Relaxed crystal structures

NbSCl3 (P2/c), relaxed in r2SCAN+rVV10:
{"group": "P2/c", "cell": {"a": 6.27, "b": 6.572, "c": 11.903, "beta": 99.2}, "sites": [["Nb", "4g", 0.0747, 0.1407, 0.1474], ["S", "4g", 0.151, 0.4151, 0.2963], ["Cl", "4g", 0.1576, 0.1854, 0.5425], ["Cl", "4g", 0.2505, 0.0617, 0.8062], ["Cl", "4g", 0.3629, 0.295, 0.0751]]}

TaSCl3 (P2/c), relaxed in r2SCAN+rVV10:
{"group": "P2/c", "cell": {"a": 6.259, "b": 6.581, "c": 11.878, "beta": 98.83}, "sites": [["Ta", "4g", 0.0734, 0.1407, 0.1471], ["S", "4g", 0.1523, 0.4142, 0.2964], ["Cl", "4g", 0.1557, 0.1838, 0.5422], ["Cl", "4g", 0.2495, 0.0613, 0.8051], ["Cl", "4g", 0.3628, 0.2917, 0.0741]]}

TaSCl3 (C2/m), relaxed in r2SCAN+rVV10:
{"group": "I2/m", "cell": {"a": 8.124, "b": 7.085, "c": 8.503, "beta": 87.15}, "sites": [["Ta", "4g", 0, 0.2286, 0], ["S", "4i", -0.0287, 0, 0.197], ["Cl", "4i", -0.0289, 0.5, 0.1987], ["Cl", "8j", 0.2817, 0.263, 0.0245]]}

TaSCl3 (P-1), relaxed in r2SCAN+rVV10:
{"group": "P-1", "cell": {"a": 6.22, "b": 7.094, "c": 6.091, "alpha": 89.55, "beta": 109.71, "gamma": 89.56}, "sites": [["Ta", "2i", 0.0194, 0.1453, 0.2237], ["S", "2i", 0.2301, 0.1148, -0.0123], ["Cl", "2i", 0.7746, 0.1108, 0.4984], ["Cl", "2i", 0.7484, 0.3621, 1.0279], ["Cl", "2i", 0.2488, 0.3555, 0.4796]]}

TaSCl3 (Pc), relaxed in r2SCAN+rVV10:
{"group": "Pc", "cell": {"a": 6.247, "b": 7.108, "c": 6.046, "beta": 109.51}, "sites": [["Ta", "2a", 0.02, 0.1457, 0.225], ["S", "2a", 0.2242, 0.1186, 0.979], ["Cl", "2a", 0.7668, 0.108, 0.4874], ["Cl", "2a", 0.7465, 0.3589, 0.0267], ["Cl", "2a", 0.247, 0.3587, 0.4754]]}

TaSCl3 (P-421m), relaxed in r2SCAN+rVV10:
{"group": "P-42_1m", "cell": {"a": 10.047, "c": 5.069}, "sites": [["Ta", "4e", 0.1352, 0.6352, 0.3243], ["S", "4e", 0.1254, 0.6254, 0.7487], ["Cl", "4e", 0.3896, 0.8896, 0.7628], ["Cl", "8f", 0.3569, 0.6119, 0.2443]]}

TaSBr3 (P-1), relaxed in r2SCAN+rVV10:
{"group": "P-1", "cell": {"a": 6.472, "b": 7.49, "c": 6.282, "alpha": 90.63, "beta": 108.77, "gamma": 90.3}, "sites": [["Ta", "2i", 0.0157, 0.1401, 0.2166], ["S", "2i", 0.2178, 0.1128, 0.9831], ["Br", "2i", 0.7674, 0.1085, 0.5014], ["Br", "2i", 0.7389, 0.3538, 0.02], ["Br", "2i", 0.2486, 0.3614, 0.476]]}
